Relaxed structures from a DFT study of SiI4 adsorbed on bare Si(100), with buckled dimers (p(2×2))

They can include metastable forms and reference structures, such as a clean host or a free molecule. Learned potentials proposed many of the starting structures, and made any amorphous part.

A slab (H16I4Si57), relaxed in r2SCAN+rVV10 with the first 32 atoms held:
77
Lattice="10.8715 0 0 0 10.8715 0 0 0 30" pbc="T T F"
H 0.814 0.797 5.007
H 6.227 0.815 5
H 1.92 1.904 5.007
H 7.338 1.927 5
H 3.515 3.532 5.007
H 8.969 3.509 5
H 4.622 4.638 5.007
H 10.08 4.62 5
H 6.25 6.233 5.007
H 0.791 6.251 5
H 7.356 7.339 5.007
H 1.903 7.362 5
H 3.533 8.945 5
H 8.951 8.968 5.007
H 4.644 10.056 5
H 10.057 10.074 5.007
Si 0 0 5.929
Si 5.436 0 5.929
Si 2.718 2.718 5.929
Si 8.154 2.718 5.929
Si 0 5.436 5.929
Si 5.436 5.436 5.929
Si 2.718 8.154 5.929
Si 8.154 8.154 5.929
Si 4.077 1.359 7.287
Si 9.513 1.359 7.287
Si 1.359 4.077 7.287
Si 6.795 4.077 7.287
Si 4.077 6.795 7.287
Si 9.513 6.795 7.287
Si 1.359 9.513 7.287
Si 6.795 9.513 7.287
Si 8.142 0.012 8.642
Si 5.48 2.674 8.645
Si 10.83 2.763 8.639
Si 2.71 5.444 8.647
Si 8.164 5.427 8.645
Si 0.046 8.108 8.646
Si 5.391 8.195 8.639
Si 2.727 10.861 8.645
Si 1.342 1.387 9.903
Si 4.099 4.055 9.911
Si 6.767 6.812 9.904
Si 9.531 9.495 9.9
Si 6.816 1.338 10.098
Si 9.501 4.1 10.09
Si 1.382 6.772 10.104
Si 4.054 9.525 10.091
Si 10.864 0.011 11.222
Si 2.711 2.725 11.237
Si 5.429 5.443 11.238
Si 8.143 8.162 11.222
Si 8.163 2.726 11.492
Si 0.009 5.426 11.511
Si 2.729 8.145 11.511
Si 5.428 10.863 11.492
Si 4.072 1.489 12.747
Si 6.666 4.082 12.747
Si 9.502 6.933 12.735
Si 1.222 9.524 12.735
Si 9.669 1.384 12.754
Si 1.37 3.922 12.772
Si 4.232 6.785 12.773
Si 6.77 9.356 12.754
Si 2.019 0.696 13.507
Si 7.459 6.135 13.508
Si 8.814 10.212 13.458
Si 3.363 4.792 13.669
Si 10.389 8.637 14.108
Si 0.446 2.276 14.23
Si 5.021 3.133 14.18
Si 5.879 7.709 14.23
I 3.264 4.885 16.416
I 10.244 5.859 16.575
I 2.298 8.774 16.578
Si 1.585 6.564 17.34
I 1.728 6.417 19.77

A slab (H16I4Si57), relaxed in r2SCAN+rVV10 with the first 32 atoms held:
77
Lattice="10.8715 0 0 0 10.8715 0 0 0 30" pbc="T T F"
H 0.814 0.797 5.007
H 6.227 0.815 5
H 1.92 1.904 5.007
H 7.338 1.927 5
H 3.515 3.532 5.007
H 8.969 3.509 5
H 4.622 4.638 5.007
H 10.08 4.62 5
H 6.25 6.233 5.007
H 0.791 6.251 5
H 7.356 7.339 5.007
H 1.903 7.362 5
H 3.533 8.945 5
H 8.951 8.968 5.007
H 4.644 10.056 5
H 10.057 10.074 5.007
Si 0 0 5.929
Si 5.436 0 5.929
Si 2.718 2.718 5.929
Si 8.154 2.718 5.929
Si 0 5.436 5.929
Si 5.436 5.436 5.929
Si 2.718 8.154 5.929
Si 8.154 8.154 5.929
Si 4.077 1.359 7.287
Si 9.513 1.359 7.287
Si 1.359 4.077 7.287
Si 6.795 4.077 7.287
Si 4.077 6.795 7.287
Si 9.513 6.795 7.287
Si 1.359 9.513 7.287
Si 6.795 9.513 7.287
Si 8.147 0.007 8.648
Si 5.482 2.672 8.645
Si 10.829 2.765 8.64
Si 2.704 5.446 8.643
Si 8.163 5.428 8.643
Si 0.044 8.11 8.649
Si 5.389 8.204 8.638
Si 2.73 10.859 8.641
Si 1.338 1.376 9.894
Si 4.092 4.055 9.899
Si 6.771 6.824 9.895
Si 9.529 9.485 9.919
Si 6.817 1.333 10.101
Si 9.497 4.102 10.093
Si 1.383 6.775 10.103
Si 4.056 9.533 10.098
Si 0 0.008 11.228
Si 2.724 2.701 11.223
Si 5.421 5.449 11.206
Si 8.149 8.143 11.244
Si 8.158 2.726 11.494
Si 0.007 5.431 11.511
Si 2.731 8.147 11.509
Si 5.444 10.856 11.51
Si 1.368 3.913 12.748
Si 6.643 4.115 12.693
Si 1.227 9.521 12.749
Si 9.659 1.372 12.754
Si 4.099 1.504 12.763
Si 4.247 6.803 12.775
Si 9.505 6.935 12.754
Si 6.771 9.332 12.781
Si 2.039 0.701 13.496
Si 3.421 4.744 13.484
Si 8.824 10.185 13.454
Si 7.521 6.073 13.668
Si 0.453 2.272 14.206
Si 5.022 3.185 14.176
Si 10.4 8.636 14.154
Si 5.868 7.708 14.298
I 8.235 4.59 15.982
I 1.268 5.801 16.172
Si 10.027 5.668 17.385
I 9.225 7.849 18.073
I 10.259 4.164 19.285

A slab (H16I4Si57), relaxed in r2SCAN+rVV10 with the first 32 atoms held:
77
Lattice="10.8715 0 0 0 10.8715 0 0 0 30" pbc="T T F"
H 0.814 0.797 5.007
H 6.227 0.815 5
H 1.92 1.904 5.007
H 7.338 1.927 5
H 3.515 3.532 5.007
H 8.969 3.509 5
H 4.622 4.638 5.007
H 10.08 4.62 5
H 6.25 6.233 5.007
H 0.791 6.251 5
H 7.356 7.339 5.007
H 1.903 7.362 5
H 3.533 8.945 5
H 8.951 8.968 5.007
H 4.644 10.056 5
H 10.057 10.074 5.007
Si 0 0 5.929
Si 5.436 0 5.929
Si 2.718 2.718 5.929
Si 8.154 2.718 5.929
Si 0 5.436 5.929
Si 5.436 5.436 5.929
Si 2.718 8.154 5.929
Si 8.154 8.154 5.929
Si 4.077 1.359 7.287
Si 9.513 1.359 7.287
Si 1.359 4.077 7.287
Si 6.795 4.077 7.287
Si 4.077 6.795 7.287
Si 9.513 6.795 7.287
Si 1.359 9.513 7.287
Si 6.795 9.513 7.287
Si 8.147 0.007 8.648
Si 5.482 2.672 8.645
Si 10.822 2.766 8.637
Si 8.167 5.425 8.641
Si 2.708 5.45 8.643
Si 0.044 8.111 8.649
Si 5.39 8.197 8.64
Si 2.726 10.863 8.643
Si 1.33 1.384 9.894
Si 4.099 4.062 9.899
Si 6.779 6.817 9.894
Si 9.539 9.496 9.918
Si 6.82 1.337 10.101
Si 9.492 4.098 10.098
Si 1.379 6.772 10.104
Si 4.052 9.529 10.093
Si 0.009 0.006 11.241
Si 2.705 2.733 11.207
Si 5.453 5.432 11.221
Si 8.146 8.154 11.23
Si 8.169 2.711 11.508
Si 0.007 5.423 11.51
Si 2.722 8.149 11.51
Si 5.427 10.869 11.495
Si 4.041 1.513 12.696
Si 4.24 6.785 12.745
Si 9.691 1.383 12.779
Si 1.35 3.906 12.776
Si 6.65 4.058 12.759
Si 9.506 6.928 12.752
Si 6.779 9.367 12.755
Si 1.219 9.525 12.751
Si 3.41 4.733 13.484
Si 7.454 6.115 13.497
Si 8.838 10.202 13.453
Si 2.08 0.636 13.666
Si 4.972 3.136 14.177
Si 5.879 7.699 14.207
Si 10.391 8.629 14.153
Si 0.443 2.286 14.298
I 3.555 10.789 15.983
I 2.344 6.885 16.167
Si 2.473 8.996 17.381
I 0.29 9.8 18.062
I 3.971 8.764 19.285

A slab (H16I4Si57), relaxed in r2SCAN+rVV10 with the first 32 atoms held:
77
Lattice="10.8715 0 0 0 10.8715 0 0 0 30" pbc="T T F"
H 0.814 0.797 5.007
H 6.227 0.815 5
H 1.92 1.904 5.007
H 7.338 1.927 5
H 3.515 3.532 5.007
H 8.969 3.509 5
H 4.622 4.638 5.007
H 10.08 4.62 5
H 6.25 6.233 5.007
H 0.791 6.251 5
H 7.356 7.339 5.007
H 1.903 7.362 5
H 3.533 8.945 5
H 8.951 8.968 5.007
H 4.644 10.056 5
H 10.057 10.074 5.007
Si 0 0 5.929
Si 5.436 0 5.929
Si 2.718 2.718 5.929
Si 8.154 2.718 5.929
Si 0 5.436 5.929
Si 5.436 5.436 5.929
Si 2.718 8.154 5.929
Si 8.154 8.154 5.929
Si 4.077 1.359 7.287
Si 9.513 1.359 7.287
Si 1.359 4.077 7.287
Si 6.795 4.077 7.287
Si 4.077 6.795 7.287
Si 9.513 6.795 7.287
Si 1.359 9.513 7.287
Si 6.795 9.513 7.287
Si 8.143 0.011 8.644
Si 5.481 2.673 8.64
Si 10.828 2.763 8.643
Si 2.708 5.446 8.646
Si 8.166 5.426 8.644
Si 0.045 8.109 8.641
Si 5.391 8.198 8.643
Si 2.728 10.86 8.644
Si 1.339 1.379 9.903
Si 4.101 4.053 9.902
Si 6.775 6.815 9.903
Si 9.534 9.491 9.9
Si 6.814 1.34 10.097
Si 9.492 4.097 10.099
Si 1.377 6.777 10.099
Si 4.057 9.533 10.099
Si 10.867 0.002 11.228
Si 2.713 2.719 11.223
Si 5.435 5.442 11.223
Si 8.152 8.159 11.228
Si 5.432 0.006 11.503
Si 8.148 2.722 11.503
Si 10.869 5.439 11.506
Si 2.715 8.157 11.506
Si 1.372 3.928 12.732
Si 4.225 6.782 12.732
Si 9.656 1.366 12.759
Si 4.073 1.512 12.759
Si 6.642 4.08 12.759
Si 9.504 6.943 12.759
Si 6.788 9.37 12.759
Si 1.211 9.521 12.759
Si 2.018 0.714 13.494
Si 7.439 6.136 13.493
Si 8.845 10.181 13.504
Si 3.346 4.808 13.661
Si 0.441 2.294 14.198
Si 5.002 3.151 14.22
Si 5.86 7.713 14.197
Si 10.425 8.6 14.207
I 2.404 5.751 16.124
I 3.229 2.072 17.518
I 6.088 4.936 17.51
Si 3.739 4.423 17.802
I 2.952 5.215 19.963

A slab (H16I4Si57), relaxed in r2SCAN+rVV10 with the first 32 atoms held:
77
Lattice="10.8715 0 0 0 10.8715 0 0 0 30" pbc="T T F"
H 0.814 0.797 5.007
H 6.227 0.815 5
H 1.92 1.904 5.007
H 7.338 1.927 5
H 3.515 3.532 5.007
H 8.969 3.509 5
H 4.622 4.638 5.007
H 10.08 4.62 5
H 6.25 6.233 5.007
H 0.791 6.251 5
H 7.356 7.339 5.007
H 1.903 7.362 5
H 3.533 8.945 5
H 8.951 8.968 5.007
H 4.644 10.056 5
H 10.057 10.074 5.007
Si 0 0 5.929
Si 5.436 0 5.929
Si 2.718 2.718 5.929
Si 8.154 2.718 5.929
Si 0 5.436 5.929
Si 5.436 5.436 5.929
Si 2.718 8.154 5.929
Si 8.154 8.154 5.929
Si 4.077 1.359 7.287
Si 9.513 1.359 7.287
Si 1.359 4.077 7.287
Si 6.795 4.077 7.287
Si 4.077 6.795 7.287
Si 9.513 6.795 7.287
Si 1.359 9.513 7.287
Si 6.795 9.513 7.287
Si 8.135 0.015 8.642
Si 5.467 2.699 8.643
Si 10.843 2.746 8.643
Si 8.168 5.416 8.648
Si 2.702 5.461 8.639
Si 0.018 8.134 8.646
Si 5.404 8.184 8.649
Si 2.747 10.837 8.639
Si 1.361 1.345 9.888
Si 4.082 4.084 9.921
Si 6.782 6.802 9.925
Si 9.513 9.521 9.94
Si 6.797 1.347 10.068
Si 9.504 4.08 10.088
Si 1.371 6.804 10.064
Si 4.075 9.509 10.108
Si 2.749 2.668 11.194
Si 0.036 10.868 11.241
Si 5.468 5.421 11.28
Si 8.176 8.107 11.265
Si 0.007 5.467 11.447
Si 5.427 0.02 11.492
Si 8.139 2.699 11.469
Si 2.683 8.173 11.508
Si 1.441 3.991 12.598
Si 9.577 1.266 12.692
Si 4.092 1.524 12.758
Si 6.657 4.032 12.751
Si 4.054 6.692 12.793
Si 9.565 6.944 12.761
Si 1.186 9.511 12.79
Si 6.911 9.513 12.752
Si 6.103 7.488 13.518
Si 2.163 0.575 13.738
Si 3.337 4.665 13.823
Si 7.801 5.793 13.815
Si 0.483 2.273 13.858
Si 8.84 10.261 13.933
Si 5.084 3.071 14.276
Si 10.498 8.523 14.3
I 8.18 0.404 16.133
I 2.072 4.864 16.153
I 8.405 5.172 16.151
Si 0.413 2.686 16.262
I 2.282 0.628 16.376
